Relaxed structures from a DFT study of one NH3 molecule in porous organosilicate glass (SiCOH) with two methyl groups to three Si (modelled as Si27C18O45H54)

They can include metastable forms, forms that only their symmetry keeps from distorting, and reference structures, such as a clean host or a free molecule. Many lattices were held, and may come from another functional. Learned potentials proposed many of the starting structures, and made any amorphous part.

A cell of the film with one added NH3 (18 C, 57 H, 1 N, 45 O and 27 Si atoms), relaxed in r2SCAN+rVV10:
148
Lattice="12.8993 0.5674 -0.1927 0.5635 13.8189 0.6323 -0.2116 0.6282 13.1266" pbc="T T T"
H 8.204 2.79 0.043
Si 7.635 0.425 0.202
O 0.86 2.936 0.461
H 3.926 0.531 0.645
O 10.227 6.743 0.594
C 7.654 2.173 0.76
O 1.12 12.341 0.83
H 6.649 2.587 0.877
O 7.077 10.76 1.018
O 9.669 13.569 1.038
O 2.044 6.073 1.269
H 8.169 2.254 1.723
O 10.994 11.387 1.651
O 7.115 13.353 1.665
O 0.826 0.655 1.755
H 4.342 11.874 1.773
Si 0.538 2.233 1.872
O 12.478 6.695 1.974
O 11.891 3.099 2.088
Si 10.853 6.679 2.095
Si 10.658 12.909 2.128
Si 6.757 11.844 2.183
O 12.03 13.745 2.198
H 1.065 8.855 2.27
Si 0.747 12.982 2.277
Si 1.129 6.438 2.562
O 10.433 5.238 2.748
C 4.986 11.751 2.65
H 10.607 9.019 2.801
O 1.497 2.859 3.025
H 9.124 8.103 3.097
C 10.216 8.053 3.134
C 1.345 8.182 3.087
H 4.761 10.779 3.1
Si 11.225 3.953 3.306
H 2.381 8.39 3.37
O 7.724 11.494 3.449
H 4.736 12.529 3.379
H 2.416 11.622 3.452
H 0.792 10.951 3.616
C 1.367 11.882 3.607
O 9.971 12.896 3.588
H 7.259 2.907 3.681
O 1.565 5.426 3.766
H 0.708 8.41 3.948
H 5.649 2.289 4.092
O 10.197 3.023 4.123
Si 1.168 3.928 4.213
H 10.512 7.905 4.178
O 12.454 4.416 4.284
C 6.634 2.539 4.5
Si 8.7 12.322 4.453
H 12.588 1.189 4.638
H 1.267 12.35 4.59
H 11.857 13.859 4.861
O 7.848 13.582 5.028
H 2.453 0.534 5.133
H 6.501 3.363 5.21
Si 7.394 1.085 5.334
Si 10.396 1.996 5.386
H 9.863 10.383 5.394
O 1.975 3.552 5.543
C 12.228 14.54 5.63
O 8.964 1.318 5.679
C 9.327 11.247 5.8
H 3.96 1.109 5.87
C 2.905 0.893 6.064
H 8.509 10.88 6.427
H 10.017 11.808 6.439
H 12.489 13.961 6.522
O 6.642 0.794 6.746
Si 2.031 2.384 6.688
O 10.805 2.869 6.69
H 12.328 5.538 6.801
O 0.505 2 7.093
H 3.427 13.902 7.432
Si 12.096 3.238 7.601
C 12.287 5.06 7.785
H 8.031 3.398 7.896
O 2.754 3.05 7.977
Si 6.595 1.421 8.245
H 11.456 5.501 8.345
H 1.481 7.284 8.332
O 5.198 2.225 8.416
H 0.315 4.717 8.515
H 12.031 12.4 8.472
H 8.963 2.053 8.554
C 7.995 2.56 8.601
O 11.864 2.507 9.039
Si 3.828 2.704 9.141
H 10.39 12.335 9.15
N 1.498 7.487 9.33
C 11.406 12.703 9.318
H 11.377 13.798 9.339
H 4.418 5.046 9.538
H 1.034 8.386 9.455
H 7.874 2.97 9.611
H 0.901 6.79 9.773
O 7.181 13.977 9.905
O 3.242 1.466 10.026
C 4.112 4.203 10.166
H 9.518 5.96 10.241
Si 12.063 2.703 10.632
H 3.198 4.499 10.691
O 12.362 10.428 10.783
H 4.897 4.037 10.911
Si 12.092 12.045 10.885
O -0.01 3.533 11.045
H 8.492 7.202 10.972
H 9.801 3.515 11.147
H 3.597 7.373 11.133
H 7.338 9.225 11.099
C 9.155 6.362 11.193
H 9.92 1.755 11.328
O 0.081 0.948 11.42
C 10.443 2.703 11.501
O 11.372 8.103 11.543
O 0.605 12.187 11.454
Si 6.958 13.611 11.452
O 7.066 0.96 11.74
H 8.559 5.587 11.686
O 7.651 12.186 11.742
O 5.388 13.504 11.819
H 5.806 9.649 11.868
O 1.223 5.626 12.048
Si 12.347 9.32 11.972
Si 4.049 14.409 12.008
C 6.868 9.465 12.057
O 11.046 12.274 12.131
C 3.59 7.223 12.216
O 2.839 13.34 12.187
Si 10.55 6.887 12.262
Si 0.138 4.472 12.352
Si 1.244 13.319 12.41
O 11.591 5.662 12.517
H 4.237 6.377 12.463
O 0.935 8.225 12.452
H 10.571 2.815 12.585
H 4.474 2.375 12.738
H 3.998 8.116 12.7
H 6.957 8.594 12.713
C 3.609 1.71 12.833
Si 1.879 6.935 12.784
Si 7.651 10.947 12.796
H 2.714 2.339 12.902
O 9.207 10.637 13.16
O 11.762 10.046 13.316
Si 10.677 11.26 13.351

A cell of the film with one added NH3 (18 C, 57 H, 1 N, 45 O and 27 Si atoms), relaxed in r2SCAN+rVV10:
148
Lattice="12.5733 0.129 0.0919 0.1428 13.7754 0.4231 0.101 0.4051 12.913" pbc="T T T"
O 2.713 4.641 0.26
Si 7.821 1.053 0.381
C 9.576 1.566 0.365
O 0.216 2.291 0.516
H 9.908 5.439 0.515
Si 1.925 5.967 0.734
O 0.452 8.827 0.747
O 6.894 2.278 0.945
O 0.353 5.599 0.955
Si 5.333 2.508 1.328
H 10.462 3.953 1.289
Si 11.491 8.714 1.324
O 2.803 10.661 1.308
H 9.948 1.755 1.376
O 6.151 11.441 1.359
C 10.23 5.005 1.468
O 2.223 1.116 1.688
Si 10.072 11.336 1.781
O 7.737 13.538 1.753
Si 0.742 1.712 1.922
O 4.809 1.132 2.041
H 5.507 4.86 2.034
Si 11.705 5.877 2.116
O 10.935 10.008 2.095
H 9.392 5.057 2.17
H 3.703 6.917 2.156
C 2.647 6.657 2.281
O 11.409 7.467 2.337
O 8.575 11.123 2.336
Si 7.265 12.11 2.345
C 5.133 3.931 2.475
O 10.776 12.585 2.496
Si 3.429 0.479 2.558
O 12.357 0.68 2.573
H 2.104 7.568 2.555
H 4.071 4.073 2.703
Si 2.985 11.178 2.827
O 3.649 12.662 2.787
O 0.807 2.901 3.017
H 8.048 2.821 3.085
H 2.563 5.952 3.114
H 5.001 9.854 3.301
H 5.663 3.759 3.415
O 1.504 11.268 3.501
O 12.175 5.313 3.578
Si 11.395 13.493 3.66
C 4.034 10.011 3.787
O 10.065 0.588 3.904
H 3.535 9.041 3.877
O 3.197 0.825 4.122
O 10.936 3.071 4.115
Si 12.375 3.805 4.117
C 6.725 12.289 4.091
C 8.129 2.641 4.161
H 5.828 12.901 4.195
H 7.355 1.916 4.436
Si 9.794 2.025 4.612
H 6.548 11.32 4.563
H 7.542 12.781 4.633
H 7.915 3.581 4.681
H 4.215 10.391 4.798
O 12.079 12.595 4.815
Si 0.897 11.656 4.964
Si 2.582 0.266 5.525
O 0.431 3.705 5.51
H 12.47 9.615 5.563
O 1.98 12.62 5.706
O 1.474 1.329 6.042
C 0.574 10.171 5.991
O 9.92 1.842 6.217
H 1.501 9.632 6.208
Si 0.86 2.673 6.706
H 4.924 13.257 6.659
H 12.687 10.576 7.037
H 4.372 0.989 7.061
H 10.335 4.842 7.063
C 4.107 13.809 7.137
H 9.134 12.991 7.164
H 3.005 3.711 7.28
O 12.098 2.391 7.629
Si 10.469 2.462 7.618
H 10.79 12.711 7.695
C 2.077 3.489 7.816
C 9.9 4.198 7.835
H 8.809 4.265 7.755
C 9.744 12.687 8.02
H 3.788 13.237 8.011
H 1.683 4.434 8.204
H 9.491 11.652 8.277
H 2.322 2.855 8.676
O 9.898 1.516 8.805
H 10.192 4.593 8.813
H 0.343 13.543 9.087
H 10.545 8.043 9.168
H 1.515 12.21 9.205
H 2.058 13.898 9.278
Si 9.46 13.786 9.467
C 1.263 13.208 9.579
H 5.072 1.581 9.772
O 7.873 13.898 9.803
H 12.478 3.654 9.878
H 4.518 4.187 9.899
H 4.734 13.652 10.056
H 7.925 4.81 10.184
H 3.378 5.516 10.19
C 10.236 7.916 10.21
C 5.071 0.612 10.285
H 8.376 3.245 10.343
H 9.157 8.083 10.27
H 10.435 6.88 10.504
C 4.138 4.881 10.656
O 10.233 13.219 10.782
C 12.188 3.704 10.931
N 8.273 4.124 10.852
O 10.736 10.626 10.939
H 11.138 3.406 11.008
H 4.965 5.528 10.969
O 0.177 8.76 11.1
Si 6.928 13.88 11.131
H 4.459 0.711 11.188
H 12.269 4.745 11.265
Si 11.123 9.082 11.307
Si 1.07 13.226 11.409
O 0.598 0.949 11.485
H 7.523 3.968 11.527
H 6.879 9.307 11.52
O 2.275 2.962 11.628
Si 10.869 12.063 11.688
O 7.424 1.14 11.782
O 6.98 12.378 11.76
Si 0.721 2.521 11.855
O 2.361 10.05 11.881
O 12.431 12.367 11.97
Si 3.438 3.988 12.105
O 2.415 12.685 12.154
Si 1.315 8.884 12.256
O 4.643 11.304 12.252
O 2.103 7.479 12.436
C 6.959 9.663 12.552
Si 3.083 11.294 12.638
H 9.784 2.889 12.693
Si 6.2 11.328 12.72
H 10.309 1.197 12.829
H 8.019 9.688 12.825
O 4.608 3.155 12.861
O 10.725 8.826 12.883
O 10.092 12.011 13.102
H 6.461 8.935 13.2

A cell of the film with one added NH3 (18 C, 57 H, 1 N, 45 O and 27 Si atoms), relaxed in r2SCAN+rVV10:
148
Lattice="12.5733 0.129 0.0919 0.1428 13.7754 0.4231 0.101 0.4051 12.913" pbc="T T T"
O 2.71 4.65 0.213
C 9.551 1.604 0.32
H 6.424 8.568 0.311
Si 7.792 1.094 0.356
O 0.197 2.287 0.536
H 9.914 5.516 0.578
Si 1.933 5.974 0.705
O 0.469 8.854 0.735
O 6.88 2.303 0.967
O 0.367 5.604 0.973
H 9.938 1.778 1.328
Si 5.313 2.507 1.343
H 10.457 4.001 1.317
Si 11.515 8.739 1.331
O 2.836 10.626 1.304
O 6.166 11.462 1.348
C 10.241 5.054 1.516
O 2.232 1.131 1.684
O 7.749 13.564 1.719
Si 10.089 11.369 1.774
Si 0.755 1.723 1.938
O 4.816 1.121 2.058
H 5.435 4.863 2.055
Si 11.736 5.907 2.149
H 3.734 6.97 2.062
O 10.952 10.039 2.087
H 9.413 5.107 2.229
C 2.691 6.684 2.226
O 8.591 11.158 2.329
Si 7.279 12.142 2.328
O 11.453 7.501 2.359
C 5.09 3.922 2.494
H 2.135 7.583 2.517
O 10.789 12.624 2.486
Si 3.428 0.471 2.554
O 12.386 0.692 2.618
H 4.028 4.034 2.736
Si 2.995 11.167 2.819
O 3.64 12.657 2.758
O 0.831 2.927 3.015
H 8.085 2.83 3.052
H 2.655 5.98 3.063
H 5.021 9.871 3.317
H 5.634 3.757 3.428
O 1.506 11.25 3.48
O 12.208 5.337 3.606
Si 11.41 13.501 3.674
C 4.053 10.026 3.801
O 10.091 0.602 3.93
H 3.564 9.052 3.908
O 3.185 0.796 4.119
C 8.158 2.666 4.131
O 10.966 3.089 4.12
Si 12.408 3.821 4.13
C 6.74 12.328 4.073
H 5.831 12.922 4.178
H 7.377 1.947 4.405
Si 9.817 2.051 4.614
H 7.945 3.618 4.631
H 6.583 11.357 4.551
H 7.549 12.837 4.61
H 4.23 10.426 4.805
O 12.078 12.565 4.808
Si 0.9 11.625 4.947
Si 2.576 0.234 5.524
O 0.468 3.7 5.521
H 12.49 9.566 5.507
O 1.981 12.582 5.699
O 1.447 1.287 6.024
C 0.576 10.125 5.953
O 9.909 1.895 6.223
H 1.506 9.595 6.182
Si 0.885 2.645 6.705
H 4.912 13.232 6.653
H 6.692 2.881 6.764
H 12.669 10.515 6.994
H 4.371 0.969 7.054
H 10.367 4.872 7.111
H 9.045 13.052 7.146
C 4.099 13.789 7.136
H 3.088 3.55 7.306
O 12.111 2.392 7.627
Si 10.485 2.48 7.63
H 10.702 12.713 7.638
N 6.294 2.658 7.676
C 2.128 3.416 7.816
H 8.854 4.304 7.843
C 9.945 4.221 7.886
H 6.794 1.835 8.018
C 9.663 12.715 7.984
H 3.783 13.216 8.01
H 1.79 4.398 8.162
H 9.382 11.685 8.228
H 6.552 3.422 8.298
H 2.309 2.796 8.701
O 9.918 1.514 8.799
H 10.276 4.6 8.857
H 0.407 13.62 9.088
H 10.502 8.055 9.185
H 1.567 12.275 9.188
H 2.121 13.954 9.334
Si 9.437 13.802 9.451
C 1.312 13.261 9.59
H 4.969 1.486 9.675
O 7.85 13.953 9.793
H 12.529 3.706 9.911
H 4.481 4.041 9.876
H 3.42 5.435 10.133
H 4.701 13.538 10.117
C 10.25 7.886 10.236
C 5.023 0.568 10.269
H 9.165 7.975 10.347
H 10.538 6.861 10.492
C 4.153 4.78 10.614
O 10.202 13.202 10.753
H 11.147 3.22 10.899
C 12.154 3.646 10.936
H 5.017 5.391 10.897
O 10.681 10.611 10.941
Si 6.898 13.91 11.122
H 4.43 0.71 11.18
O 12.742 8.934 11.182
H 12.095 4.661 11.347
Si 11.114 9.084 11.317
Si 1.073 13.216 11.412
O 0.571 0.917 11.534
H 6.866 9.313 11.519
O 2.249 2.94 11.636
Si 10.853 12.057 11.664
O 7.364 1.192 11.768
O 6.996 12.409 11.752
Si 0.703 2.492 11.878
O 2.387 10.044 11.866
O 12.427 12.336 11.903
Si 3.429 3.96 12.092
Si 1.316 8.9 12.238
O 4.658 11.321 12.239
O 2.404 12.669 12.174
O 2.073 7.477 12.399
C 6.986 9.692 12.539
Si 3.1 11.285 12.636
H 9.773 2.933 12.661
Si 6.216 11.353 12.707
H 10.271 1.234 12.769
H 8.056 9.735 12.767
O 4.574 3.127 12.883
O 10.74 8.826 12.9
O 10.11 12.04 13.095

A cell of the film with one added NH3 (18 C, 57 H, 1 N, 45 O and 27 Si atoms), relaxed in r2SCAN+rVV10:
148
Lattice="12.5733 0.129 0.0919 0.1428 13.7754 0.4231 0.101 0.4051 12.913" pbc="T T T"
O 2.687 4.632 0.205
Si 7.784 1.091 0.341
C 9.542 1.609 0.315
O 0.208 2.297 0.528
H 9.959 5.474 0.548
Si 1.942 5.967 0.709
O 0.46 8.848 0.75
O 6.871 2.311 0.937
O 0.368 5.618 0.973
H 9.925 1.774 1.327
Si 5.302 2.514 1.33
H 10.479 3.981 1.341
Si 11.506 8.734 1.342
O 2.83 10.637 1.32
O 6.158 11.454 1.359
C 10.257 5.038 1.508
O 2.236 1.13 1.684
O 7.734 13.567 1.708
Si 10.084 11.366 1.771
Si 0.759 1.728 1.93
H 5.389 4.875 1.968
O 4.821 1.132 2.068
H 3.759 6.897 2.092
O 10.94 10.034 2.096
H 9.41 5.108 2.198
Si 11.74 5.907 2.151
C 2.703 6.65 2.24
O 8.588 11.168 2.334
Si 7.273 12.147 2.329
O 11.438 7.496 2.37
C 5.095 3.944 2.462
H 2.174 7.567 2.524
O 10.797 12.623 2.466
Si 3.432 0.481 2.561
O 12.383 0.699 2.603
H 4.044 4.031 2.756
Si 2.994 11.177 2.833
O 3.646 12.665 2.778
O 0.835 2.927 3.015
H 8.094 2.865 3.047
H 2.628 5.946 3.074
H 5.019 9.881 3.333
H 5.693 3.818 3.368
O 1.506 11.264 3.495
O 12.211 5.337 3.607
Si 11.406 13.508 3.655
C 4.049 10.033 3.815
O 10.076 0.608 3.896
H 3.563 9.058 3.918
O 3.178 0.814 4.124
C 8.158 2.68 4.123
O 10.968 3.085 4.111
Si 12.408 3.819 4.127
C 6.74 12.345 4.075
H 5.832 12.941 4.177
H 7.375 1.959 4.38
Si 9.812 2.05 4.598
H 7.942 3.619 4.645
H 6.585 11.379 4.561
H 7.551 12.859 4.605
H 4.224 10.43 4.821
O 12.069 12.583 4.801
Si 0.888 11.645 4.954
Si 2.575 0.249 5.529
O 0.463 3.703 5.519
H 12.446 9.608 5.539
O 1.962 12.609 5.709
C 0.558 10.153 5.971
O 1.478 1.317 6.063
O 9.918 1.871 6.204
H 1.481 9.605 6.18
H 4.912 13.21 6.641
Si 0.872 2.667 6.719
H 4.389 0.948 7.047
H 12.676 10.554 7.021
H 10.272 4.85 7.102
H 9.065 13.002 7.139
C 4.108 13.774 7.128
H 3.018 3.692 7.317
O 12.097 2.4 7.626
Si 10.468 2.459 7.619
H 10.725 12.686 7.64
C 2.08 3.48 7.839
H 8.793 4.236 7.865
C 9.886 4.185 7.883
C 9.684 12.677 7.981
H 3.789 13.207 8.005
H 1.687 4.431 8.21
H 9.415 11.645 8.229
H 2.309 2.855 8.709
O 9.917 1.482 8.784
H 10.227 4.571 8.849
H 0.404 13.596 9.089
H 10.511 8.009 9.206
H 1.58 12.265 9.2
H 2.113 13.952 9.341
Si 9.439 13.77 9.44
C 1.312 13.251 9.597
H 5.005 1.513 9.696
O 7.857 13.902 9.787
H 12.504 3.695 9.902
H 4.624 4.069 9.943
H 3.408 5.352 10.062
H 4.716 13.567 10.063
C 5.037 0.57 10.252
C 10.242 7.866 10.257
H 9.158 7.98 10.35
H 10.507 6.841 10.538
C 4.162 4.792 10.623
O 10.212 13.187 10.748
H 11.133 3.213 10.905
C 12.139 3.641 10.931
O 10.686 10.595 10.945
H 4.931 5.493 10.963
Si 6.907 13.894 11.11
H 4.431 0.691 11.156
O 12.739 8.915 11.201
H 12.083 4.659 11.336
Si 11.112 9.068 11.33
Si 1.066 13.213 11.419
O 0.556 0.916 11.532
H 6.9 9.341 11.503
O 2.243 2.937 11.608
H 7.298 5.82 11.623
O 7.372 1.186 11.749
Si 10.854 12.043 11.664
O 6.986 12.402 11.766
Si 0.7 2.494 11.867
O 2.37 10.053 11.882
O 12.425 12.327 11.913
Si 3.423 3.955 12.081
O 4.646 11.325 12.249
O 2.396 12.677 12.19
Si 1.315 8.896 12.256
O 2.089 7.484 12.417
C 6.958 9.679 12.543
N 7.097 5.79 12.621
H 9.763 2.945 12.666
Si 3.089 11.291 12.65
Si 6.203 11.346 12.718
H 10.268 1.249 12.757
H 8.011 9.695 12.843
O 4.55 3.101 12.875
O 10.729 8.816 12.912
H 7.412 4.877 12.952
H 7.704 6.485 13.053
O 10.101 12.023 13.091
H 6.435 8.942 13.163

A cell of the film with one added NH3 (18 C, 57 H, 1 N, 45 O and 27 Si atoms), relaxed in r2SCAN+rVV10:
148
Lattice="12.5733 0.129 0.0919 0.1428 13.7754 0.4231 0.101 0.4051 12.913" pbc="T T T"
Si 7.796 1.11 0.322
C 9.552 1.63 0.314
O 2.606 4.591 0.262
O 0.158 2.247 0.535
H 9.803 5.595 0.663
Si 1.865 5.937 0.741
O 0.471 8.857 0.756
O 6.867 2.316 0.912
O 0.279 5.621 0.969
H 9.923 1.804 1.328
Si 5.306 2.522 1.304
O 2.86 10.596 1.296
O 6.171 11.466 1.335
H 10.342 4.064 1.373
Si 11.518 8.76 1.364
C 10.152 5.119 1.587
O 2.229 1.148 1.672
O 7.744 13.582 1.686
Si 10.099 11.398 1.764
Si 0.748 1.728 1.94
O 4.811 1.133 2.018
H 5.464 4.869 2.021
O 10.969 10.076 2.1
Si 11.682 5.936 2.181
H 3.663 6.865 2.152
H 9.348 5.179 2.326
C 2.606 6.612 2.287
O 8.601 11.186 2.316
Si 7.283 12.163 2.306
O 11.446 7.537 2.41
Si 3.43 0.476 2.522
C 5.108 3.934 2.465
O 10.797 12.664 2.459
H 2.073 7.526 2.574
O 12.416 0.694 2.671
H 4.051 4.062 2.72
O 3.633 12.662 2.716
Si 3.007 11.165 2.8
H 8.099 2.829 3.043
O 0.826 2.956 2.993
H 2.526 5.902 3.115
H 5.044 9.896 3.322
H 5.665 3.76 3.389
O 1.515 11.237 3.456
O 12.185 5.349 3.621
Si 11.418 13.499 3.68
C 4.07 10.042 3.797
O 10.103 0.592 3.95
H 3.59 9.062 3.897
O 3.2 0.784 4.093
C 8.163 2.655 4.121
O 10.97 3.083 4.117
Si 12.404 3.829 4.125
C 6.745 12.358 4.051
H 5.839 12.957 4.154
H 7.385 1.93 4.385
H 6.586 11.391 4.535
Si 9.819 2.048 4.617
H 7.936 3.597 4.633
H 7.556 12.868 4.585
H 4.235 10.441 4.804
O 12.071 12.52 4.788
Si 0.905 11.604 4.922
Si 2.563 0.23 5.487
O 0.475 3.709 5.512
H 12.51 9.544 5.497
O 1.979 12.573 5.67
C 0.609 10.099 5.933
O 1.429 1.283 5.968
H 1.547 9.572 6.13
O 9.913 1.905 6.226
H 4.908 13.259 6.643
Si 0.896 2.64 6.683
H 4.322 0.981 7.046
H 12.726 10.48 6.988
H 10.313 4.857 7.096
H 9.107 13.032 7.11
C 4.077 13.795 7.117
H 3.084 3.589 7.232
O 12.129 2.388 7.613
Si 10.503 2.474 7.632
H 10.762 12.712 7.621
C 2.163 3.374 7.785
C 9.957 4.212 7.908
H 8.866 4.28 7.941
H 1.348 7.023 7.99
C 9.719 12.702 7.954
H 3.761 13.216 7.986
H 1.806 4.312 8.225
H 9.448 11.668 8.193
H 12.465 6.482 8.359
H 2.412 2.691 8.605
N 0.801 6.527 8.692
O 9.954 1.494 8.797
H 10.35 4.604 8.851
H 0.412 13.607 9.093
H 10.426 8.033 9.238
H 1.573 12.262 9.173
H 2.125 13.941 9.334
Si 9.471 13.779 9.425
H 0.648 7.186 9.455
C 1.32 13.244 9.586
H 5.043 1.555 9.675
O 7.888 13.909 9.766
H 12.562 3.754 9.937
H 4.495 4.177 9.934
H 4.75 13.612 10.006
H 3.18 5.355 10.105
C 5.067 0.602 10.214
C 10.234 7.839 10.297
H 10.561 6.819 10.525
H 9.153 7.895 10.461
C 3.999 4.856 10.634
O 10.243 13.17 10.723
H 11.152 3.127 10.812
C 12.131 3.6 10.931
H 4.724 5.617 10.939
O 10.677 10.572 10.952
H 4.451 0.71 11.114
Si 6.931 13.913 11.085
O 12.737 8.887 11.212
H 11.996 4.582 11.398
Si 11.105 9.053 11.355
Si 1.079 13.18 11.409
O 0.549 0.867 11.546
H 6.966 9.361 11.49
O 7.401 1.197 11.725
O 2.224 2.885 11.651
Si 10.868 12.03 11.651
O 6.988 12.42 11.738
Si 0.674 2.448 11.878
O 2.39 10.01 11.868
O 12.448 12.276 11.886
Si 3.36 3.956 12.101
O 4.67 11.289 12.223
O 2.415 12.638 12.168
Si 1.318 8.877 12.269
O 2.067 7.452 12.446
C 7.025 9.708 12.526
Si 3.114 11.255 12.626
H 9.779 2.96 12.657
Si 6.227 11.355 12.694
H 10.286 1.266 12.772
H 8.08 9.754 12.815
O 4.556 3.159 12.854
O 10.738 8.825 12.941
O 10.123 12.044 13.081
H 6.533 8.965 13.161

A cell of the film with one added NH3 (18 C, 57 H, 1 N, 45 O and 27 Si atoms), relaxed in r2SCAN+rVV10:
148
Lattice="12.5733 0.129 0.0919 0.1428 13.7754 0.4231 0.101 0.4051 12.913" pbc="T T T"
O 2.548 4.533 0.305
Si 7.829 1.164 0.394
C 9.586 1.68 0.403
H 6.899 8.688 0.46
O 0.188 2.192 0.582
H 9.712 5.635 0.771
Si 1.799 5.871 0.808
O 0.494 8.837 0.83
O 6.884 2.362 0.97
O 0.208 5.557 1.031
O 2.795 10.759 1.314
H 9.956 1.836 1.421
Si 5.329 2.574 1.387
Si 11.533 8.766 1.425
O 6.207 11.527 1.415
H 10.187 4.1 1.518
C 10.057 5.169 1.701
O 2.274 1.187 1.765
Si 10.158 11.426 1.815
O 7.777 13.64 1.763
H 5.376 4.968 1.928
Si 0.779 1.741 2.008
O 4.855 1.212 2.168
H 3.593 6.808 2.169
O 11 10.09 2.159
Si 11.629 5.938 2.25
C 2.545 6.55 2.345
O 8.653 11.243 2.357
Si 7.331 12.214 2.379
C 5.136 4.045 2.468
H 9.272 5.293 2.454
O 11.439 7.545 2.468
O 10.872 12.685 2.508
Si 3.472 0.53 2.634
H 2.005 7.454 2.647
O 12.465 0.717 2.783
H 4.098 4.12 2.807
Si 3.022 11.237 2.838
O 3.696 12.718 2.819
O 0.822 3.007 3.016
H 8.122 2.858 3.088
H 2.488 5.834 3.171
H 5.779 3.977 3.35
H 5.053 9.921 3.262
O 1.55 11.318 3.532
O 12.136 5.363 3.692
H 3.598 9.063 3.796
C 4.083 10.043 3.751
Si 11.453 13.514 3.753
O 10.11 0.591 3.995
C 6.801 12.384 4.129
O 3.208 0.826 4.202
C 8.171 2.659 4.162
O 10.988 3.069 4.191
Si 12.402 3.846 4.173
H 5.916 13.013 4.239
H 7.389 1.93 4.4
H 6.601 11.41 4.583
Si 9.82 2.043 4.669
H 7.939 3.59 4.691
H 7.626 12.85 4.682
H 4.257 10.381 4.779
O 12.081 12.535 4.874
Si 0.929 11.638 5.003
O 0.509 3.732 5.542
H 12.569 9.553 5.531
Si 2.584 0.259 5.595
O 1.978 12.616 5.778
C 0.65 10.113 5.983
O 1.477 1.328 6.103
H 1.593 9.596 6.188
O 9.895 1.895 6.279
Si 0.891 2.693 6.746
H 4.917 13.234 6.728
H 0.177 10.345 6.942
H 4.38 0.969 7.129
H 10.221 4.881 7.182
H 9.12 13.019 7.186
C 4.107 13.792 7.209
H 3.052 3.681 7.347
O 12.105 2.456 7.644
Si 10.478 2.49 7.677
H 10.783 12.708 7.675
C 2.111 3.481 7.871
H 8.78 4.235 7.99
C 9.874 4.204 7.97
C 9.744 12.694 8.023
H 3.787 13.223 8.084
H 1.736 4.436 8.253
H 9.481 11.66 8.27
H 2.329 2.842 8.733
O 9.982 1.494 8.851
H 10.24 4.588 8.927
H 1.468 12.374 9.051
H 0.316 13.725 9.143
H 10.509 7.966 9.307
H 2.045 14.032 9.3
Si 9.508 13.779 9.489
C 1.249 13.323 9.552
H 5.147 1.689 9.688
O 7.928 13.918 9.841
H 12.54 3.545 9.948
H 4.254 4.053 9.903
H 4.77 13.768 10.057
C 5.12 0.75 10.25
H 3.352 5.52 10.298
C 10.27 7.82 10.364
H 9.185 7.889 10.481
H 10.581 6.809 10.645
C 4.051 4.777 10.698
O 10.304 13.183 10.778
H 11.156 2.978 10.886
H 4.993 5.278 10.935
C 12.137 3.453 10.96
O 10.663 10.571 10.998
H 4.506 0.908 11.143
Si 6.955 13.985 11.145
O 0.176 8.803 11.18
H 12.012 4.459 11.379
Si 11.12 9.059 11.409
Si 1.134 13.128 11.377
O 0.644 0.769 11.647
H 7.193 9.418 11.633
O 2.243 2.842 11.678
Si 10.922 12.022 11.686
O 7.463 1.241 11.79
O 6.93 12.498 11.8
Si 0.709 2.361 11.934
O 12.52 12.209 11.872
O 2.474 9.898 11.977
O 2.528 12.54 11.982
H 4.249 7.106 12.072
Si 3.359 3.914 12.173
H 5.875 7.283 12.153
Si 1.319 8.836 12.337
O 4.745 11.135 12.348
O 1.982 7.367 12.492
H 4.885 8.515 12.538
N 5.002 7.506 12.627
C 7.289 9.847 12.636
Si 3.163 11.21 12.645
H 9.829 3.014 12.758
H 8.344 10.085 12.799
Si 6.295 11.386 12.786
H 10.311 1.312 12.856
O 4.548 3.129 12.943
O 10.757 8.842 12.998
O 10.208 12.071 13.132
